Relaxed crystal structures

Mg8TiMo15O32 (C2/m), relaxed in r2SCAN+U:
{"group": "C2/m", "cell": {"a": 12.282, "b": 12.502, "c": 8.78, "beta": 90.05}, "sites": [["Mg", "4i", 0.1258, 0, 0.6284], ["Mg", "4i", 0.3746, 0, 0.3805], ["Mg", "8j", 0.1257, 0.2486, 0.8762], ["Ti", "2a", 0, 0, 0], ["Mo", "2b", 0, 0.5, 0], ["Mo", "4f", 0.25, 0.25, 0.5], ["Mo", "4h", 0, 0.2528, 0.5], ["Mo", "4i", 0.2458, 0, 0.0097], ["Mo", "8j", 0.1209, 0.3732, 0.2456], ["Mo", "8j", 0.1267, 0.1266, 0.2468], ["O", "4i", 0.0072, 0, 0.2322], ["O", "4i", 0.2429, 0, 0.2531], ["O", "4i", 0.2607, 0, 0.7653], ["O", "4i", 0.4963, 0, 0.755], ["O", "8j", 0.0033, 0.2469, 0.2568], ["O", "8j", 0.1209, 0.1188, 0.0035], ["O", "8j", 0.1231, 0.1307, 0.4922], ["O", "8j", 0.1268, 0.3708, 0.4897], ["O", "8j", 0.1269, 0.381, 0.0018], ["O", "8j", 0.2446, 0.2528, 0.2566]]}

LiMg7Mo16O32 (P1), relaxed in r2SCAN+U:
{"group": "P1", "cell": {"a": 8.727, "b": 8.748, "c": 8.85, "alpha": 89.92, "beta": 89.84, "gamma": 89.92}, "sites": [["Li", "1a", 0, 0, 0], ["Mg", "1a", 0.2413, 0.7453, 0.2524], ["Mg", "1a", 0.2426, 0.2416, 0.7571], ["Mg", "1a", 0.4912, 0.9979, 0.5085], ["Mg", "1a", 0.4943, 0.4941, 0.0043], ["Mg", "1a", 0.7442, 0.2452, 0.2511], ["Mg", "1a", 0.7459, 0.7458, 0.7556], ["Mg", "1a", 0.9943, 0.495, 0.5052], ["Mo", "1a", 0.1135, 0.1235, 0.3786], ["Mo", "1a", 0.1164, 0.3648, 0.1291], ["Mo", "1a", 0.1163, 0.6228, 0.8798], ["Mo", "1a", 0.1163, 0.8665, 0.6325], ["Mo", "1a", 0.3715, 0.1224, 0.1303], ["Mo", "1a", 0.3713, 0.3664, 0.3801], ["Mo", "1a", 0.3724, 0.6213, 0.63], ["Mo", "1a", 0.3724, 0.8661, 0.8809], ["Mo", "1a", 0.6155, 0.3664, 0.63], ["Mo", "1a", 0.615, 0.6213, 0.3803], ["Mo", "1a", 0.6185, 0.1211, 0.8812], ["Mo", "1a", 0.6208, 0.8664, 0.1344], ["Mo", "1a", 0.8663, 0.8683, 0.3716], ["Mo", "1a", 0.8722, 0.1216, 0.6277], ["Mo", "1a", 0.8725, 0.6216, 0.1281], ["Mo", "1a", 0.8727, 0.3646, 0.8784], ["O", "1a", 0.1007, 0.8734, 0.3853], ["O", "1a", 0.1164, 0.6123, 0.1215], ["O", "1a", 0.1167, 0.1111, 0.6215], ["O", "1a", 0.1172, 0.3762, 0.8881], ["O", "1a", 0.1256, 0.3666, 0.3723], ["O", "1a", 0.1265, 0.6217, 0.6372], ["O", "1a", 0.1299, 0.1238, 0.1416], ["O", "1a", 0.131, 0.8646, 0.8678], ["O", "1a", 0.3603, 0.1215, 0.3735], ["O", "1a", 0.3616, 0.8663, 0.6379], ["O", "1a", 0.3627, 0.3671, 0.1385], ["O", "1a", 0.3629, 0.6211, 0.8712], ["O", "1a", 0.3701, 0.3757, 0.6223], ["O", "1a", 0.37, 0.6134, 0.3871], ["O", "1a", 0.372, 0.1111, 0.8892], ["O", "1a", 0.3774, 0.8752, 0.1239], ["O", "1a", 0.6172, 0.3775, 0.3868], ["O", "1a", 0.6183, 0.6129, 0.6219], ["O", "1a", 0.6187, 0.1096, 0.1234], ["O", "1a", 0.6202, 0.8747, 0.8947], ["O", "1a", 0.6256, 0.122, 0.638], ["O", "1a", 0.6257, 0.3661, 0.8709], ["O", "1a", 0.626, 0.6214, 0.1389], ["O", "1a", 0.6297, 0.8682, 0.3801], ["O", "1a", 0.8603, 0.1232, 0.8648], ["O", "1a", 0.8619, 0.3655, 0.636], ["O", "1a", 0.8619, 0.6253, 0.3715], ["O", "1a", 0.8675, 0.8663, 0.1463], ["O", "1a", 0.8678, 0.109, 0.3828], ["O", "1a", 0.8693, 0.8741, 0.6076], ["O", "1a", 0.8709, 0.3777, 0.1202], ["O", "1a", 0.8713, 0.6125, 0.8874]]}

Mg8Mo16O31N (P1), relaxed in r2SCAN+U:
{"group": "P1", "cell": {"a": 8.74, "b": 8.8, "c": 8.812, "alpha": 89.94, "beta": 89.94, "gamma": 89.86}, "sites": [["Mg", "1a", 0, 0, 0], ["Mg", "1a", 0.0007, 0.4956, 0.5006], ["Mg", "1a", 0.2496, 0.2476, 0.7483], ["Mg", "1a", 0.2509, 0.7465, 0.251], ["Mg", "1a", 0.4986, 0.4961, 0.0004], ["Mg", "1a", 0.4998, 0.9984, 0.501], ["Mg", "1a", 0.7493, 0.7476, 0.7481], ["Mg", "1a", 0.7513, 0.2475, 0.2498], ["Mo", "1a", 0.1216, 0.8688, 0.6265], ["Mo", "1a", 0.1251, 0.1216, 0.3744], ["Mo", "1a", 0.1246, 0.6265, 0.8789], ["Mo", "1a", 0.1281, 0.3738, 0.1209], ["Mo", "1a", 0.3716, 0.121, 0.121], ["Mo", "1a", 0.3745, 0.3724, 0.374], ["Mo", "1a", 0.3752, 0.8691, 0.8795], ["Mo", "1a", 0.3781, 0.6262, 0.6259], ["Mo", "1a", 0.622, 0.6224, 0.3655], ["Mo", "1a", 0.6242, 0.3757, 0.6244], ["Mo", "1a", 0.6261, 0.8675, 0.1223], ["Mo", "1a", 0.6282, 0.1227, 0.8781], ["Mo", "1a", 0.8708, 0.3742, 0.8784], ["Mo", "1a", 0.8718, 0.6273, 0.121], ["Mo", "1a", 0.8748, 0.1224, 0.6252], ["Mo", "1a", 0.8801, 0.8673, 0.375], ["O", "1a", 0.1169, 0.3819, 0.8778], ["O", "1a", 0.121, 0.1131, 0.6171], ["O", "1a", 0.1224, 0.6165, 0.1214], ["O", "1a", 0.1242, 0.8781, 0.3833], ["O", "1a", 0.1264, 0.1303, 0.1315], ["O", "1a", 0.1293, 0.3644, 0.3654], ["O", "1a", 0.1306, 0.8706, 0.8695], ["O", "1a", 0.132, 0.6255, 0.6342], ["O", "1a", 0.3676, 0.8697, 0.6352], ["O", "1a", 0.369, 0.6253, 0.8685], ["O", "1a", 0.3717, 0.1294, 0.3654], ["O", "1a", 0.3729, 0.363, 0.1313], ["O", "1a", 0.3782, 0.3821, 0.6165], ["O", "1a", 0.3781, 0.6158, 0.383], ["O", "1a", 0.3812, 0.8782, 0.123], ["O", "1a", 0.3823, 0.1135, 0.8779], ["O", "1a", 0.6181, 0.1135, 0.1213], ["O", "1a", 0.6201, 0.8792, 0.8787], ["O", "1a", 0.6222, 0.3835, 0.3819], ["O", "1a", 0.6225, 0.6188, 0.6156], ["O", "1a", 0.6253, 0.3654, 0.8665], ["O", "1a", 0.6284, 0.1321, 0.6336], ["O", "1a", 0.6315, 0.8605, 0.369], ["O", "1a", 0.8683, 0.6248, 0.367], ["O", "1a", 0.87, 0.3654, 0.6342], ["O", "1a", 0.8706, 0.8705, 0.1318], ["O", "1a", 0.8734, 0.1311, 0.8683], ["O", "1a", 0.8764, 0.8789, 0.6172], ["O", "1a", 0.8785, 0.1122, 0.3824], ["O", "1a", 0.88, 0.6174, 0.8771], ["O", "1a", 0.8832, 0.382, 0.1213], ["N", "1a", 0.6354, 0.6192, 0.146]]}

Mg8FeMo15O32 (R-3m), relaxed in r2SCAN+U:
{"group": "R-3m", "cell": {"a": 12.371, "c": 15.245}, "sites": [["Fe", "3a", 0, 0, 0], ["Mo", "9e", 0.5, 0, 0], ["Mo", "18h", 0.0829, 0.9171, 0.165], ["Mo", "18g", 0.2522, 0, 0.5], ["Mg", "6c", 0, 0, 0.3753], ["Mg", "18h", 0.8342, 0.1658, 0.0411], ["O", "6c", 0, 0, 0.2436], ["O", "18h", 0.1663, 0.8337, 0.5779], ["O", "18h", 0.9232, 0.0768, 0.0811], ["O", "18h", 0.0877, 0.9123, 0.42], ["O", "36i", 0.0887, 0.415, 0.4183]]}

Mg8Mo16O31F (Cm), relaxed in r2SCAN+U:
{"group": "Cm", "cell": {"a": 12.378, "b": 12.485, "c": 8.816, "beta": 91.48}, "sites": [["Mg", "2a", 0.1404, 0, 0.595], ["Mg", "2a", 0.8759, 0, 0.3829], ["Mg", "2a", 0.3747, 0, 0.3687], ["Mg", "2a", 0.6258, 0, 0.6244], ["Mg", "4b", 0.1278, 0.2515, 0.8748], ["Mg", "4b", 0.8709, 0.2545, 0.1243], ["Mo", "2a", -0.0136, 0, 0.003], ["Mo", "2a", 0.4985, 0, -0.0026], ["Mo", "4b", 0.2514, 0.2515, 0.4987], ["Mo", "4b", 0, 0.2487, 0.4976], ["Mo", "2a", 0.2429, 0, -0.0108], ["Mo", "2a", 0.7518, 0, 1.0057], ["Mo", "4b", 0.1263, 0.374, 0.2457], ["Mo", "4b", 0.8746, 0.3732, 0.7505], ["Mo", "4b", 0.1182, 0.1276, 0.2439], ["Mo", "4b", 0.881, 0.1258, 0.7523], ["O", "2a", 0.0067, 0, 0.2617], ["F", "2a", 1.0002, 0, 0.6779], ["O", "2a", 0.2358, 0, 0.2341], ["O", "2a", 0.763, 0, 0.7599], ["O", "2a", 0.2577, 0, 0.7462], ["O", "2a", 0.7439, 0, 0.249], ["O", "2a", 0.4918, 0, 0.7523], ["O", "2a", 0.5076, 0, 0.2416], ["O", "4b", 0.002, 0.2552, 0.2556], ["O", "4b", 0.9974, 0.2526, 0.7405], ["O", "4b", 0.1188, 0.1193, 0.0004], ["O", "4b", 0.869, 0.1252, 0.9951], ["O", "4b", 0.129, 0.1342, 0.4858], ["O", "4b", 0.874, 0.1305, 0.5105], ["O", "4b", 0.1239, 0.3691, 0.4897], ["O", "4b", 0.8761, 0.3694, 0.5063], ["O", "4b", 0.1249, 0.3827, 0.0019], ["O", "4b", 0.8713, 0.3836, 0.9935], ["O", "4b", 0.2437, 0.2475, 0.2557], ["O", "4b", 0.7586, 0.244, 0.7456]]}

Mg8ZnMo15O32 (Cm), relaxed in r2SCAN+U:
{"group": "Cm", "cell": {"a": 12.355, "b": 12.366, "c": 8.811, "beta": 89.97}, "sites": [["Mg", "2a", 0.1238, 0, 0.6284], ["Mg", "2a", 0.881, 0, 0.3718], ["Mg", "2a", 0.376, 0, 0.3787], ["Mg", "2a", 0.6257, 0, 0.6242], ["Mg", "4b", 0.1262, 0.2474, 0.8733], ["Mg", "4b", 0.8761, 0.2471, 0.1247], ["Zn", "2a", 0.0066, 0, -0.0014], ["Mo", "2a", 0.5014, 0, 0.0057], ["Mo", "4b", 0.2519, 0.2482, 0.5008], ["Mo", "4b", 0.0008, 0.2513, 0.501], ["Mo", "2a", 0.2484, 0, 0.0072], ["Mo", "2a", 0.7517, 0, 1.0029], ["Mo", "4b", 0.1244, 0.3728, 0.2481], ["Mo", "4b", 0.8757, 0.3758, 0.7535], ["Mo", "4b", 0.1286, 0.1266, 0.2469], ["Mo", "4b", 0.8759, 0.1231, 0.7525], ["O", "2a", 0.0121, 0, 0.2371], ["O", "2a", 0.995, 0, 0.7643], ["O", "2a", 0.2463, 0, 0.2499], ["O", "2a", 0.7534, 0, 0.7627], ["O", "2a", 0.255, 0, 0.7629], ["O", "2a", 0.7443, 0, 0.2433], ["O", "2a", 0.4973, 0, 0.7628], ["O", "2a", 0.507, 0, 0.2488], ["O", "4b", 0.0048, 0.2481, 0.2574], ["O", "4b", 0.9949, 0.2495, 0.744], ["O", "4b", 0.1252, 0.1204, 0.0066], ["O", "4b", 0.8656, 0.1146, 0.9957], ["O", "4b", 0.1242, 0.1304, 0.4929], ["O", "4b", 0.877, 0.13, 0.5094], ["O", "4b", 0.1281, 0.3699, 0.4904], ["O", "4b", 0.8764, 0.3719, 0.5112], ["O", "4b", 0.1307, 0.3823, 0.0027], ["O", "4b", 0.8774, 0.3804, 0.9972], ["O", "4b", 0.2483, 0.2539, 0.2584], ["O", "4b", 0.7566, 0.2502, 0.7431]]}

Mg8MnMo15O32 (P-1), relaxed in r2SCAN+U:
{"group": "P-1", "cell": {"a": 8.702, "b": 8.711, "c": 8.888, "alpha": 89.73, "beta": 89.87, "gamma": 89.67}, "sites": [["Mg", "2i", 0.1236, 0.6285, 0.1242], ["Mg", "2i", 0.1253, 0.1258, 0.625], ["Mg", "2i", 0.3714, 0.8744, 0.8747], ["Mg", "2i", 0.3748, 0.3768, 0.3746], ["Mn", "1a", 0, 0, 0], ["Mo", "1e", 0.5, 0.5, 0], ["Mo", "1f", 0.5, 0, 0.5], ["Mo", "1g", 0, 0.5, 0.5], ["Mo", "2i", 0.0031, 0.756, 0.7485], ["Mo", "2i", 0.2465, 0.0011, 0.2475], ["Mo", "2i", 0.2467, 0.7548, 0.499], ["Mo", "2i", 0.2498, 0.4996, 0.7501], ["Mo", "2i", 0.2537, 0.2438, 0.0009], ["Mo", "2i", 0.4968, 0.2452, 0.7502], ["O", "2i", 0.0008, 0.7442, 0.5089], ["O", "2i", 0.0032, 0.5074, 0.7425], ["O", "2i", 0.0047, 0.0015, 0.2445], ["O", "2i", 0.0063, 0.227, 0.0084], ["O", "2i", 0.234, 0.9991, 0.0077], ["O", "2i", 0.2431, 0.2473, 0.2412], ["O", "2i", 0.2468, 0.5089, 0.5093], ["O", "2i", 0.2491, 0.7451, 0.7398], ["O", "2i", 0.2508, 0.2541, 0.7599], ["O", "2i", 0.2516, 0.4915, 0.9915], ["O", "2i", 0.2553, 0.0011, 0.4887], ["O", "2i", 0.2564, 0.7547, 0.2581], ["O", "2i", 0.4933, 0.7535, 0.4904], ["O", "2i", 0.4943, 0.0008, 0.2578], ["O", "2i", 0.4968, 0.4911, 0.7594], ["O", "2i", 0.4998, 0.2544, 0.9915]]}

Mg8CdMo15O32 (Cm), relaxed in r2SCAN+U:
{"group": "Cm", "cell": {"a": 12.499, "b": 12.364, "c": 8.811, "beta": 90.09}, "sites": [["Mg", "2a", 0.1238, 0, 0.6284], ["Mg", "2a", 0.8788, 0, 0.3766], ["Mg", "2a", 0.3759, 0, 0.3776], ["Mg", "2a", 0.6236, 0, 0.6271], ["Mg", "4b", 0.1266, 0.2498, 0.8788], ["Mg", "4b", 0.874, 0.2487, 0.1307], ["Cd", "2a", 0.0052, 0, -0.0004], ["Mo", "2a", 0.4979, 0, 0.0033], ["Mo", "4b", 0.2487, 0.2482, 0.5063], ["Mo", "4b", 0.0015, 0.2513, 0.5072], ["Mo", "2a", 0.2546, 0, 0.0039], ["Mo", "2a", 0.7502, 0, 1.0024], ["Mo", "4b", 0.1239, 0.376, 0.2527], ["Mo", "4b", 0.8748, 0.3762, 0.75], ["Mo", "4b", 0.1292, 0.1249, 0.2548], ["Mo", "4b", 0.8729, 0.1227, 0.7479], ["O", "2a", 0.0113, 0, 0.2555], ["O", "2a", 0.991, 0, 0.7464], ["O", "2a", 0.2486, 0, 0.2468], ["O", "2a", 0.751, 0, 0.7611], ["O", "2a", 0.2548, 0, 0.7591], ["O", "2a", 0.7459, 0, 0.2424], ["O", "2a", 0.4955, 0, 0.7598], ["O", "2a", 0.5039, 0, 0.2457], ["O", "4b", 0.0068, 0.2489, 0.2619], ["O", "4b", 0.9923, 0.2487, 0.7517], ["O", "4b", 0.137, 0.1248, 0.0145], ["O", "4b", 0.8575, 0.1189, 0.9934], ["O", "4b", 0.1233, 0.1307, 0.499], ["O", "4b", 0.8752, 0.1336, 0.5061], ["O", "4b", 0.1268, 0.3706, 0.4951], ["O", "4b", 0.8751, 0.3689, 0.5062], ["O", "4b", 0.128, 0.3856, 0.0077], ["O", "4b", 0.878, 0.3781, 0.9941], ["O", "4b", 0.245, 0.2546, 0.2635], ["O", "4b", 0.7567, 0.2506, 0.749]]}

Mg8Mo16O31N (Cm), relaxed in r2SCAN+U:
{"group": "Cm", "cell": {"a": 12.345, "b": 12.423, "c": 8.802, "beta": 90.64}, "sites": [["Mo", "2a", 0.1258, 0, 0.6284], ["Mg", "2a", 0.8746, 0, 0.3613], ["Mg", "2a", 0.3742, 0, 0.3628], ["Mg", "2a", 0.6279, 0, 0.6113], ["Mg", "4b", 0.1304, 0.2465, 0.8684], ["Mg", "4b", 0.8753, 0.2513, 0.1121], ["Mo", "2a", 0.0078, 0, -0.0103], ["Mo", "2a", 0.505, 0, -0.0085], ["Mo", "4b", 0.253, 0.2497, 0.4896], ["Mo", "4b", 0.0014, 0.2537, 0.4893], ["Mg", "2a", 0.2573, 0, -0.0027], ["Mo", "2a", 0.7519, 0, 0.9825], ["Mo", "4b", 0.1224, 0.3723, 0.2364], ["Mo", "4b", 0.8831, 0.3728, 0.7463], ["Mo", "4b", 0.1286, 0.1261, 0.2337], ["Mo", "4b", 0.8775, 0.1269, 0.7438], ["O", "2a", 0.0098, 0, 0.2346], ["N", "2a", -0.0012, 0, 0.7406], ["O", "2a", 0.2434, 0, 0.232], ["O", "2a", 0.7604, 0, 0.7391], ["O", "2a", 0.2632, 0, 0.7512], ["O", "2a", 0.7398, 0, 0.2262], ["O", "2a", 0.4998, 0, 0.7463], ["O", "2a", 0.5061, 0, 0.2363], ["O", "4b", 0.0039, 0.2468, 0.2481], ["O", "4b", 1.0009, 0.2475, 0.7329], ["O", "4b", 0.1336, 0.1166, -0.0046], ["O", "4b", 0.8787, 0.1182, 0.9863], ["O", "4b", 0.1264, 0.1274, 0.4824], ["O", "4b", 0.8778, 0.1321, 0.4979], ["O", "4b", 0.1292, 0.37, 0.4808], ["O", "4b", 0.8765, 0.3711, 0.4991], ["O", "4b", 0.1299, 0.3778, -0.0056], ["O", "4b", 0.879, 0.3832, 0.9857], ["O", "4b", 0.2474, 0.2526, 0.2472], ["O", "4b", 0.7578, 0.2537, 0.7326]]}
